Relaxed crystal structures

BaHF (P4/nmm), relaxed in r2SCAN+rVV10:
{"group": "P4/nmm", "origin": 2, "cell": {"a": 3.887, "c": 6.818}, "sites": [["Ba", "2c", 0.25, 0.25, 0.2456], ["H", "2a", 0.75, 0.25, 0], ["F", "2c", 0.25, 0.25, 0.6392]]}

BaAuH (P4/nmm), relaxed in r2SCAN+rVV10:
{"group": "P4/nmm", "origin": 2, "cell": {"a": 4.188, "c": 8.097}, "sites": [["Ba", "2c", 0.25, 0.25, 0.194], ["H", "2a", 0.75, 0.25, 0], ["Au", "2c", 0.25, 0.25, 0.5958]]}

BaCuH (P4/nmm), relaxed in r2SCAN+rVV10:
{"group": "P4/nmm", "origin": 2, "cell": {"a": 3.833, "c": 8.634}, "sites": [["Ba", "2c", 0.25, 0.25, 0.1945], ["H", "2a", 0.75, 0.25, 0], ["Cu", "2c", 0.25, 0.25, 0.5439]]}

BaSiC (P4/nmm), relaxed in r2SCAN+rVV10:
{"group": "P4/nmm", "origin": 2, "cell": {"a": 5.367, "c": 5.567}, "sites": [["Ba", "2a", 0.75, 0.25, 0], ["C", "2c", 0.25, 0.25, 0.1905], ["Si", "2c", 0.25, 0.25, 0.4944]]}

BaNH (P4/nmm), relaxed in r2SCAN+rVV10:
{"group": "P4/nmm", "origin": 2, "cell": {"a": 5.118, "c": 3.508}, "sites": [["Ba", "2a", 0.75, 0.25, 0], ["N", "2c", 0.25, 0.25, 0.3299], ["H", "2c", 0.25, 0.25, 0.6236]]}
